Relaxed structures: amorphous SiO2/HfO2 with an oxide layer of 75% Bi and 25% Sn

Each slab has the added oxide between SiO2 below and HfO2 above. Learned potentials melted, quenched and relaxed it. DFT then relaxed only its middle, for up to 12 steps.

A slab (Bi6Hf24O109Si24Sn2), relaxed in r2SCAN:
165
Lattice="10.5 0 0 0 10.5 0 0 0 30" pbc="T T F"
O 9.397 2.346 5.422
O 8.346 4.826 5.429
O 0.727 4.237 5.455
Si 9.644 3.925 5.824
O 1.41 1.772 5.892
O 10.32 10.194 5.913
O 6.551 6.678 6.035
O 3.377 3.662 6.099
Si 10.37 1.303 6.208
Si 1.814 3.294 6.302
O 2.364 9.515 6.417
Si 7.235 5.285 6.545
O 4.699 8.564 6.641
O 6.019 4.172 6.691
Si 0.819 9.331 6.868
O 4.219 6.012 6.96
Si 5.361 7.169 7.027
Si 4.443 4.417 7.083
O 0.429 7.787 7.196
O 9.6 4.135 7.411
Si 3.451 9.07 7.545
O 9.992 1.498 7.789
O 1.483 3.366 7.9
O 7.773 5.666 8.055
O 2.749 7.837 8.383
O 0.869 9.965 8.368
Si 0.24 4.218 8.529
Si 1.226 7.245 8.544
O 4.053 10.207 8.548
O 4.112 3.984 8.608
O 0.948 5.666 8.641
O 5.928 7.349 8.555
Si 10.428 0.563 9.043
Si 6.956 6.326 9.269
O 10.019 3.806 9.884
O 9.242 0.113 10.037
O 0.887 1.392 10.008
O 6.021 5.25 10.015
O 0.684 7.679 10.015
Si 4.543 4.579 10.121
O 3.523 1.524 10.229
Si 4.138 10.498 10.152
O 8.023 6.901 10.331
O 5.709 0.029 10.678
Si 2.125 1.821 10.925
O 3.53 5.624 10.927
O 1.851 3.425 11.065
O 3.284 9.6 11.145
O 4.862 3.486 11.253
Si 0.311 3.864 11.3
Si 0.603 7.026 11.484
O 0.306 5.435 11.694
Si 8.297 7.132 11.917
Bi 9.66 0.581 12.08
O 9.797 7.753 12.139
Si 6.04 0.379 12.233
O 9.983 2.825 12.227
O 1.777 1.104 12.333
Si 3.366 6.438 12.343
O 1.994 7.327 12.263
O 7.275 8.265 12.435
O 7.534 0.933 12.512
O 4.694 7.341 12.486
O 4.931 1.452 12.694
Bi 7.72 3.808 12.684
Si 4.696 3.031 12.802
O 8.026 5.87 12.849
Si 5.879 8.135 13.244
O 3.188 3.276 13.317
O 5.522 9.711 13.289
Bi 2.77 10.071 13.344
O 5.825 3.712 13.733
O 3.179 5.702 13.826
O 0.667 10.148 14.3
Si 2.585 4.271 14.437
O 8.718 3.689 14.527
O 0.949 4.404 14.517
O 5.997 7.494 14.713
O 3.466 1.042 14.783
Si 10.111 3.903 15.347
O 3.129 3.756 15.886
Sn 0.48 0.548 15.988
O 10.462 2.438 15.964
Hf 3.76 1.819 16.443
Bi 4.349 7.293 16.406
Bi 7.525 7.29 16.414
O 5.692 1.207 16.624
Bi 7.642 1.976 16.551
O 9.673 4.886 16.575
O 5.913 5.872 16.761
O 9.249 10.488 16.753
O 2.229 0.448 16.919
O 5.907 8.579 17.02
O 7.452 3.586 18.176
O 4.156 3.691 18.433
O 3.997 6.261 18.447
O 3.915 8.948 18.411
O 4.065 0.967 18.54
O 7.575 0.961 18.491
O 0.776 3.681 18.512
O 7.789 6.221 18.478
O 7.767 8.943 18.506
O 0.616 8.953 18.487
Hf 9.563 4.916 18.609
O 0.738 6.17 18.565
Hf 5.81 10.04 18.585
O 0.496 0.961 18.655
Hf 5.871 4.915 18.704
Sn 9.395 10.13 18.817
Hf 2.395 4.831 18.927
Hf 2.278 10.167 18.891
Hf 7.582 2.292 20.05
O 9.3 3.433 20.044
Hf 4.07 7.585 20.047
Hf 0.594 2.337 20.066
Hf 4.19 2.295 20.068
Hf 0.61 7.546 20.053
Hf 7.691 7.547 20.062
O 5.842 8.657 20.096
O 5.911 3.457 20.248
O 5.864 0.867 20.433
O 2.439 3.418 20.354
O 5.869 6.129 20.378
O 2.348 8.657 20.359
O 9.402 8.668 20.361
O 2.36 0.91 20.502
O 9.275 0.912 20.508
O 2.433 6.108 20.519
O 9.404 6.132 20.457
O 0.615 2.029 22.155
O 4.121 2.025 22.152
O 7.621 2.027 22.153
O 0.614 7.281 22.167
O 4.12 7.277 22.165
O 7.622 7.279 22.166
O 0.623 4.754 22.36
O 4.123 4.752 22.356
O 7.625 4.752 22.358
O 0.622 10.001 22.353
O 4.122 9.998 22.35
O 7.623 9.999 22.353
Hf 2.372 0.615 22.636
Hf 5.874 0.613 22.636
Hf 9.372 0.617 22.638
Hf 2.373 5.867 22.65
Hf 5.875 5.865 22.649
Hf 9.373 5.87 22.653
Hf 0.623 3.278 23.742
Hf 4.123 3.276 23.739
Hf 7.624 3.276 23.741
Hf 0.622 8.534 23.748
Hf 4.123 8.532 23.745
Hf 7.623 8.531 23.747
O 2.372 1.984 24.107
O 5.873 1.983 24.108
O 9.371 1.984 24.113
O 2.37 7.237 24.12
O 5.872 7.237 24.121
O 9.37 7.238 24.128
O 2.376 4.424 24.173
O 5.873 4.423 24.171
O 9.374 4.425 24.174
O 2.374 9.679 24.167
O 5.871 9.679 24.168
O 9.373 9.681 24.17

A slab (Bi6Hf24O109Si24Sn2), relaxed in r2SCAN:
165
Lattice="10.5 0 0 0 10.5 0 0 0 30" pbc="T T F"
O 9.19 0.723 5.447
O 6.332 1.3 5.427
O 3.861 0.31 5.59
O 1.359 10.039 5.673
O 3.289 8.157 5.854
O 3.444 5.372 6.006
Si 7.74 1.018 6.201
Si 2.856 9.693 6.236
Si 10.483 0.13 6.319
Si 4.929 1.329 6.28
O 4.402 2.863 6.361
Si 3.821 6.833 6.633
O 5.456 6.79 6.65
O 7.414 4.981 6.92
O 1.947 3.514 7.006
Si 3.469 4.04 6.956
O 8.003 7.577 7.016
O 7.447 10.14 6.983
O 0.426 1.409 7.189
O 7.867 2.301 7.188
O 9.841 3.925 7.154
O 9.927 9.384 7.192
Si 6.879 6.454 7.345
Si 0.567 2.962 7.58
Si 8.284 3.799 7.615
Si 8.409 9.022 7.621
O 5.157 0.792 7.814
O 3.045 9.826 7.866
O 3.082 6.84 8.111
O 3.98 4.497 8.461
O 5.314 8.679 8.634
Si 4.472 10.071 8.64
O 6.716 6.516 8.964
O 0.556 2.949 9.198
O 8.104 3.951 9.207
O 8.279 9.181 9.213
Si 3.45 5.791 9.288
Si 5.765 7.543 9.734
O 4.5 0.349 10.138
O 2.285 5.079 10.145
O 4.5 6.625 10.248
Si 0.203 2.037 10.572
O 6.396 2.378 10.57
Si 7.787 3.244 10.614
Si 7.997 9.162 10.82
O 9.127 2.306 10.929
O 3.789 2.878 10.902
O 6.596 8.246 10.917
O 0.365 0.421 10.976
Si 4.955 1.702 11.018
Si 2.525 3.869 11.235
O 9.437 8.567 11.26
O 1.244 2.853 11.534
O 7.697 10.455 11.699
O 7.757 4.344 11.77
Si 0.153 9.461 11.849
O 1.363 8.457 12.136
O 10.045 5.777 12.256
O 5.137 1.352 12.614
O 2.599 4.727 12.581
Si 8.531 5.413 12.79
O 7.544 6.672 12.966
Sn 1.28 6.365 13.112
Bi 5.491 7.361 13.308
Bi 8.415 1.262 13.406
O 9.961 9.939 13.355
O 2.688 0.792 13.504
Si 4.257 0.659 13.827
O 3.091 7.004 13.759
O 4.687 9.589 14.011
Bi 1.776 2.866 14.129
O 8.629 4.556 14.183
O 10.305 2.007 14.346
O 0.287 7.614 14.491
O 0.929 5.016 14.668
Bi 2.645 8.825 14.843
Si 10.046 9.011 14.774
O 4.443 1.426 15.317
O 5.698 6.899 15.257
O 8.553 8.732 15.378
O 7.999 0.722 15.502
Bi 9.671 5.496 15.725
O 0.406 9.85 15.834
O 2.006 1.976 16.157
Si 7.905 9.851 16.404
Bi 10.272 1.522 16.508
Si 3.412 1.245 16.607
Sn 4.64 6.049 16.639
O 3.192 7.595 16.614
O 6.093 4.641 16.829
O 9.815 3.774 16.892
O 3.192 10.163 16.872
O 6.526 9.346 17.046
O 3.313 4.69 17.087
O 8.917 10.13 17.68
O 3.734 1.938 18.056
Hf 6.59 3.57 18.341
Hf 2.938 8.717 18.328
O 6.137 1.593 18.412
O 4.857 7.172 18.472
O 1.092 7.674 18.522
O 8.476 2.421 18.57
O 1.099 4.98 18.593
O 1.046 2.477 18.696
Hf 2.796 3.751 18.702
O 8.264 7.894 18.811
Hf 6.302 8.737 18.917
Hf 10.094 9.018 18.949
Hf 9.916 3.839 18.998
O 7.975 4.92 19.057
O 1.506 10.089 19.055
O 4.452 9.749 19.284
O 4.999 4.349 19.363
Hf 4.901 1.161 19.86
Hf 8.101 1.209 20.113
Hf 1.226 6.324 20.102
O 9.808 0.005 20.236
Hf 1.105 1.181 20.191
Hf 4.554 6.125 20.248
Hf 8.366 6.468 20.221
O 6.759 10.208 20.175
O 2.835 5.036 20.361
O 3.017 2.103 20.525
O 10.005 5.257 20.496
O 3.014 7.584 20.456
O 6.411 7.266 20.585
O 10.049 7.754 20.637
O 6.509 2.418 20.703
O 9.956 2.481 20.677
O 1.239 1.204 22.29
O 4.735 1.205 22.292
O 8.238 1.204 22.291
O 1.239 6.455 22.294
O 4.736 6.454 22.295
O 8.235 6.456 22.295
O 1.236 3.726 22.483
O 4.737 3.726 22.487
O 8.237 3.726 22.485
O 1.236 8.976 22.485
O 4.74 8.979 22.484
O 8.236 8.976 22.488
Hf 2.986 2.608 22.776
Hf 6.486 2.609 22.776
Hf 9.987 2.608 22.775
Hf 2.988 7.859 22.778
Hf 6.485 7.857 22.781
Hf 9.987 7.858 22.779
Hf 1.237 5.192 23.873
Hf 4.736 5.192 23.876
Hf 8.237 5.192 23.874
Hf 1.237 10.443 23.872
Hf 4.738 10.443 23.873
Hf 8.237 10.442 23.874
O 2.985 1.232 24.248
O 6.488 1.226 24.243
O 9.986 1.228 24.244
O 9.987 6.479 24.248
O 2.984 4.041 24.302
O 6.488 4.037 24.305
O 9.987 4.039 24.303
O 2.986 6.483 24.251
O 6.484 6.477 24.25
O 2.988 9.292 24.301
O 6.486 9.286 24.31
O 9.988 9.289 24.306

A slab (Bi6Hf24O109Si24Sn2), relaxed in r2SCAN:
165
Lattice="10.5 0 0 0 10.5 0 0 0 30" pbc="T T F"
O 3.067 4.83 5.489
O 5.625 4.54 5.608
O 4.667 7.1 5.557
O 2.52 8.545 5.684
O 5.421 1.825 5.869
O 1.335 2.779 5.898
O 0.708 10.421 5.941
Si 4.436 5.567 6.003
O 0.04 7.7 6.018
O 4.965 9.688 6.001
O 9.241 5.176 6.129
Si 4.02 8.399 6.293
O 3.071 0.876 6.39
O 7.597 3.036 6.367
Si 1.106 8.886 6.401
Si 1.522 1.25 6.504
Si 5.995 3.208 6.473
Si 2.011 4.146 6.53
Si 4.64 0.647 6.635
Si 10.241 6.297 6.796
O 1.077 5.396 6.984
Si 8.636 4.002 7.098
O 4.352 5.691 7.623
O 9.753 3.099 7.839
O 2.792 3.655 7.884
O 3.855 8.33 7.923
O 1.115 1.322 8.049
O 5.402 3.393 7.998
O 1.316 8.785 8.028
O 5.012 0.699 8.219
O 9.558 6.74 8.216
O 7.817 4.798 8.255
Si 4.153 4.334 8.482
Si 10.461 2.067 8.857
Si 2.661 8.774 8.945
Si 8.626 5.834 9.184
O 9.435 0.87 9.322
O 3.027 10.226 9.526
Si 4.471 0.404 9.666
O 7.748 7.001 9.976
O 4.079 4.375 10.117
O 2.683 7.824 10.249
O 0.429 2.772 10.258
O 9.36 4.98 10.31
O 4.28 1.811 10.362
O 5.584 10.043 10.438
O 9.499 8.976 10.53
Si 9.821 0.048 10.668
O 0.89 0.428 11.031
O 0.951 6.256 11.085
Si 3.92 3.117 11.177
Si 8.403 7.949 11.156
Si 1.09 1.989 11.541
Si 10.1 5.598 11.619
Si 2.094 7.233 11.668
O 2.432 2.854 11.765
O 9.007 0.668 11.932
O 7.273 8.806 11.944
Si 5.884 9.706 11.991
Bi 5.206 6.677 12.119
O 9.122 6.864 12.147
O 4.965 3.175 12.414
O 3.2 6.315 12.427
O 4.775 8.69 12.551
O 1.5 8.337 12.683
O 5.909 0.591 12.847
O 10.289 4.529 12.756
O 0.576 1.743 13.147
Si 9.634 0.819 13.431
Si 5.087 1.896 13.484
O 3.594 1.458 13.888
O 5.945 6.588 14.013
O 9.888 9.849 14.07
O 8.721 1.778 14.317
Bi 9.208 5.144 14.593
Sn 1.003 8.71 14.55
O 5.934 2.363 14.764
Hf 1.967 1.923 14.963
O 0.196 6.696 15.145
O 1.796 10.452 15.201
O 0.583 3.786 15.308
Si 6.186 6.343 15.574
Bi 7.285 0.947 15.705
O 3.213 3.41 15.709
O 2.343 7.861 15.822
O 5.93 4.803 15.935
O 7.72 6.787 15.915
Bi 1.841 5.509 16.245
O 5.158 7.141 16.552
Bi 3.942 8.945 16.617
O 8.871 4.475 16.69
Hf 4.799 3.5 16.829
O 8.913 1.559 16.97
O 1.39 1.897 17.024
Sn 10.252 3.135 17.101
O 5.952 1.878 17.236
Bi 8.572 6.436 17.885
O 0.769 4.785 18.07
O 4.165 4.94 18.273
O 3.729 7.92 18.43
O 6.953 7.766 18.519
O 3.809 2.473 18.565
O 6.953 5.212 18.574
O 3.639 10.493 18.649
O 0.258 10.446 18.742
O 7.17 10.404 18.679
Hf 2.004 1.259 18.925
Hf 5.307 6.643 18.855
Hf 8.907 0.986 18.961
O 10.181 2.619 19.11
Hf 5.564 1.346 19.197
O 7.503 2.345 19.493
O 9.041 8.074 20.044
Hf 3.682 3.989 20.11
O 1.953 2.816 20.221
Hf 0.441 4.258 20.162
O 1.838 8.064 20.242
Hf 7.18 8.998 20.174
Hf 3.55 9.081 20.209
Hf 7.095 4.117 20.258
Hf 0.215 9.122 20.298
O 5.339 7.988 20.424
O 5.357 2.871 20.503
O 9.006 4.948 20.564
O 5.372 5.375 20.624
O 5.463 0.002 20.69
O 8.939 0.047 20.74
O 2.004 0.105 20.69
O 2.068 5.293 20.669
O 0.214 4.125 22.336
O 3.711 4.123 22.337
O 7.211 4.124 22.335
O 0.212 9.375 22.334
O 3.711 9.373 22.335
O 7.212 9.374 22.332
O 0.214 1.402 22.529
O 3.713 1.401 22.529
O 7.212 1.401 22.528
O 3.712 6.65 22.532
O 0.213 6.651 22.529
O 7.213 6.65 22.528
Hf 1.962 0.288 22.819
Hf 5.462 0.288 22.818
Hf 8.963 0.289 22.817
Hf 1.962 5.537 22.821
Hf 5.462 5.537 22.82
Hf 8.963 5.538 22.82
Hf 0.213 2.873 23.918
Hf 3.713 2.873 23.92
Hf 7.213 2.873 23.919
Hf 0.213 8.125 23.919
Hf 3.714 8.123 23.919
Hf 7.213 8.123 23.916
O 1.964 1.726 24.343
O 5.463 1.728 24.343
O 8.962 1.726 24.342
O 1.96 4.168 24.295
O 5.462 4.169 24.295
O 8.962 4.167 24.292
O 1.963 6.977 24.345
O 5.464 6.979 24.342
O 8.963 6.976 24.344
O 1.96 9.418 24.293
O 5.463 9.419 24.292
O 8.961 9.418 24.29

A slab (Bi6Hf24O109Si24Sn2), relaxed in r2SCAN:
165
Lattice="10.5 0 0 0 10.5 0 0 0 30" pbc="T T F"
O 4.816 9.271 5.486
O 5.303 1.534 5.612
O 2.946 6.941 5.709
O 7.318 10.379 5.697
O 1.127 8.597 5.8
O 5.71 4.229 5.913
Si 5.718 0.02 6.059
O 1.994 0.681 6.129
O 5.503 6.865 6.194
Si 4.252 7.87 6.202
O 0.053 6.23 6.276
O 7.854 5.862 6.412
Si 1.434 7.113 6.395
O 9.991 10.393 6.403
Si 5.011 2.874 6.494
O 3.381 3.003 6.46
O 0.699 2.908 6.569
Si 1.025 9.971 6.628
Si 8.499 0.38 6.709
O 8.59 2.023 6.687
Si 6.28 5.552 6.7
Si 2.096 2.129 6.885
Si 9.253 5.872 7.244
Si 9.8 2.844 7.416
O 5.594 0.103 7.683
O 3.852 8.416 7.668
O 9.397 4.352 7.783
O 5.571 2.79 8.039
O 1.685 7.072 8.014
O 1.512 9.627 8.158
O 8.112 10.235 8.152
O 6.005 5.307 8.301
O 2.183 1.842 8.49
O 9.069 6.907 8.507
Si 2.499 8.381 8.55
O 10.091 1.973 8.753
Si 6.66 10.375 8.864
Si 5.738 3.947 9.177
O 6.85 8.736 9.309
Si 0.973 1.882 9.549
Si 8.315 7.987 9.631
O 4.356 4.068 10.033
O 6.347 0.793 10.093
O 2.966 8.199 10.106
O 9.434 9.118 10.076
O 6.868 3.562 10.281
O 0.871 0.513 10.399
O 1.101 3.249 10.397
O 7.877 7.293 11.063
Si 10.068 10.206 11.1
O 9.117 0.979 11.527
Si 3.691 7.551 11.454
Si 5.919 0.356 11.615
Si 4.067 4.46 11.585
O 3.454 5.948 11.583
O 5.298 7.65 11.583
O 4.417 10.386 11.689
Si 6.72 3.225 11.883
Si 1.252 3.649 11.942
Si 6.796 8.025 12.082
O 6.938 9.668 12.084
O 2.875 3.52 12.239
O 0.744 5.154 12.287
O 6.168 1.774 12.366
O 5.502 4.254 12.381
O 0.252 9.532 12.377
Bi 2.358 10.364 12.445
O 8.219 3.268 12.523
O 2.906 8.255 12.698
Si 9.274 2.018 12.792
O 0.343 2.591 12.794
O 7.133 7.628 13.624
Si 0.69 5.65 13.839
O 8.999 1.225 14.156
O 0.533 7.241 14.24
O 9.929 4.894 14.518
O 2.151 5.293 14.499
O 2.438 10.007 14.54
Bi 8.794 8.604 14.677
Bi 2.371 7.945 15.115
Bi 2.52 3.688 15.856
O 0.889 1.635 16.012
O 8.42 7.018 16.064
Bi 9.199 1.374 16.294
Bi 6.209 5.852 16.329
Sn 2.229 0.242 16.412
Sn 9.534 5.411 16.379
O 8.266 9.889 16.421
O 1.078 9.078 16.607
O 7.797 4.402 16.68
O 4.355 4.601 16.694
O 0.847 4.588 16.842
O 4.025 9.988 16.758
O 2.617 3.055 18.347
O 6.163 8.218 18.274
O 9.655 0.308 18.439
O 2.165 0.453 18.416
O 6.158 5.589 18.434
O 9.573 5.554 18.437
O 6.217 0.263 18.538
O 9.595 3.04 18.549
O 9.611 8.249 18.52
O 6.098 3.07 18.574
O 2.692 8.394 18.637
Hf 4.542 9.444 18.635
Hf 7.902 9.45 18.649
O 2.601 5.528 18.727
Hf 4.318 4.21 18.828
Hf 0.824 9.316 18.819
Hf 7.838 4.089 18.903
Hf 0.896 4.206 18.917
Hf 2.583 1.578 20.025
Hf 6.081 1.585 20.027
Hf 6.149 6.901 20.046
Hf 9.626 1.546 20.057
Hf 9.593 6.871 20.058
Hf 2.71 6.956 20.086
O 4.289 2.706 20.247
O 7.836 7.991 20.221
O 4.286 0.18 20.333
O 0.9 2.688 20.292
O 7.855 2.651 20.333
O 0.864 7.906 20.306
O 4.5 7.997 20.261
O 7.948 0.128 20.428
O 0.82 0.122 20.504
O 0.698 5.402 20.517
O 4.477 5.442 20.476
O 7.861 5.415 20.462
O 2.608 1.303 22.147
O 6.103 1.299 22.148
O 9.608 1.298 22.153
O 6.105 6.549 22.157
O 9.605 6.548 22.157
O 2.61 6.553 22.155
O 2.602 4.026 22.349
O 6.104 4.025 22.349
O 9.608 4.022 22.348
O 6.106 9.271 22.347
O 9.605 9.273 22.344
O 2.604 9.277 22.352
Hf 0.855 5.137 22.642
Hf 4.354 5.139 22.642
Hf 7.857 5.138 22.64
Hf 0.854 10.389 22.634
Hf 4.356 10.386 22.635
Hf 7.855 10.388 22.634
Hf 2.604 2.55 23.734
Hf 6.103 2.551 23.732
Hf 9.605 2.552 23.735
Hf 2.605 7.802 23.739
Hf 6.106 7.8 23.739
Hf 9.605 7.805 23.736
O 0.863 1.256 24.107
O 4.357 1.256 24.106
O 7.848 1.26 24.104
O 0.861 6.509 24.111
O 4.355 6.506 24.116
O 7.857 6.508 24.112
O 0.853 3.696 24.167
O 4.351 3.697 24.163
O 7.857 3.699 24.16
O 0.851 8.95 24.161
O 4.356 8.946 24.16
O 7.856 8.95 24.16

A slab (Bi6Hf24O109Si24Sn2), relaxed in r2SCAN:
165
Lattice="10.5 0 0 0 10.5 0 0 0 30" pbc="T T F"
O 3.835 1.949 5.492
O 5.42 7.312 5.491
O 4.566 9.791 5.574
O 4.214 4.76 5.739
O 7.179 9.641 5.652
O 2.009 0.063 5.926
O 2.869 7.014 6.03
O 0.617 8.298 5.983
O 9.753 10.49 5.984
Si 3.579 0.453 6.135
O 0.619 5.64 6.118
Si 5.799 8.831 6.057
Si 4.319 6.324 6.234
O 7.817 1.751 6.341
Si 3.627 3.347 6.338
Si 8.202 0.136 6.464
O 2.006 3.444 6.516
Si 0.658 9.84 6.48
O 9.778 3.491 6.626
Si 1.352 7.005 6.579
Si 0.667 4.243 6.948
Si 8.435 2.931 7.326
O 3.978 0.544 7.713
O 4.425 3.103 7.734
O 5.976 8.555 7.65
O 7.401 4.099 7.849
O 4.625 6.351 7.837
O 0.725 9.852 8.089
O 8.092 10.269 8.059
O 1.272 7.04 8.212
O 0.771 4.534 8.547
Si 4.677 1.736 8.572
O 8.822 2.155 8.693
Si 5.634 7.336 8.663
O 6.238 1.427 8.896
Si 7.788 0.97 9.107
O 6.863 6.361 9.113
Si 7.036 4.737 9.333
Si 1.258 5.879 9.318
Si 0.556 9.839 9.706
O 4.022 2.072 10.018
O 2.708 5.705 10.017
O 5.155 8.02 10.014
O 5.785 4.047 10.111
O 9.918 8.785 10.062
O 0.064 0.787 10.35
O 8.288 4.487 10.364
O 0.227 6.258 10.488
O 1.941 9.59 10.521
O 7.948 0.476 10.617
Si 4.822 3.068 11.055
Si 9.336 0.843 11.401
Si 3.169 5.574 11.573
Si 5.02 8.09 11.633
Bi 8.662 8.381 11.707
Si 8.699 3.92 11.811
O 3.772 4.093 11.794
O 4.204 9.507 11.799
O 9.16 2.362 11.915
O 4.174 6.742 12.014
Si 2.588 9.761 12.005
Si 0.31 6.044 12.09
O 5.522 2.181 12.181
O 10.089 4.598 12.308
O 1.832 5.664 12.502
O 6.325 8.169 12.529
O 9.384 10.283 12.616
O 2.567 0.677 12.797
O 7.58 4.221 12.92
O 10.002 7.176 12.856
O 2.043 8.523 12.937
Bi 4.716 0.83 13.73
Bi 0.981 2.921 13.65
O 4.108 8.899 14.38
Si 7.764 3.798 14.496
Si 2.592 8.233 14.466
O 9.361 3.308 14.648
O 6.63 10.227 14.751
O 6.955 2.416 14.879
O 2.693 6.729 15.036
Bi 8.502 0.949 15.123
Bi 5.953 8.29 15.145
O 0.671 1.578 15.262
O 1.52 4.126 15.28
O 7.117 5.032 15.332
O 1.691 9.106 15.468
O 3.567 1.139 16.048
O 4.346 3.919 16.414
Hf 1.718 0.286 16.504
Hf 2.765 5.36 16.542
Hf 0.191 3.257 16.705
O 9.492 4.807 16.946
Sn 6.003 4.988 16.945
O 5.102 9.023 16.908
O 8.927 2.011 16.979
O 4.581 6.375 17.162
O 10.324 10.201 17.366
Hf 4.582 2.057 17.52
O 1.635 4.285 17.837
O 1.392 1.815 17.863
Bi 9.456 8.378 17.937
O 2.244 6.854 17.973
O 6.334 3.325 18.128
Hf 3.867 8.203 18.133
O 2.633 9.825 18.142
O 7.234 6.076 18.16
O 7.973 9.914 18.38
O 5.405 0.777 18.826
Hf 9.144 1.137 18.797
Hf 8.906 4.753 18.789
O 3.839 2.962 19.087
O 10.029 3.113 19.1
O 0.271 8.431 19.519
Hf 1.725 2.998 19.584
O 10.071 5.984 19.564
O 5.267 8.281 19.578
Sn 1.407 6.619 19.844
Hf 6.565 9.996 19.824
Hf 1.574 10.053 19.9
O 10.474 0.643 20.046
O 4.998 5.203 20.042
Hf 6.417 6.64 19.962
Hf 5.675 3.438 20.085
O 7.681 1.237 20.283
O 2.648 8.21 20.345
O 2.545 1.267 20.424
O 7.507 4.68 20.364
O 2.216 4.83 20.378
O 7.702 8.201 20.373
O 1.293 3.009 22.011
O 6.539 3.025 22.01
O 1.297 6.512 22.013
O 6.542 6.514 22.01
O 1.29 10.018 22.006
O 6.54 10.012 22.003
O 3.817 3.019 22.21
O 9.067 3.018 22.205
O 3.82 6.516 22.206
O 9.072 6.513 22.2
O 3.817 10.017 22.198
O 9.064 10.014 22.209
Hf 2.702 1.266 22.492
Hf 7.955 1.266 22.492
Hf 2.704 4.767 22.497
Hf 7.951 4.767 22.495
Hf 2.705 8.267 22.49
Hf 7.953 8.261 22.491
Hf 0.038 3.014 23.593
Hf 5.288 3.018 23.596
Hf 0.037 6.512 23.593
Hf 5.29 6.517 23.596
Hf 0.04 10.013 23.591
Hf 5.288 10.016 23.586
O 1.331 1.262 23.965
O 4.141 1.265 24.017
O 6.581 1.268 23.958
O 9.392 1.267 24.019
O 1.331 4.762 23.967
O 4.141 4.77 24.027
O 6.582 4.769 23.97
O 9.39 4.767 24.021
O 1.332 8.269 23.959
O 4.141 8.27 24.017
O 6.582 8.267 23.962
O 9.391 8.259 24.019
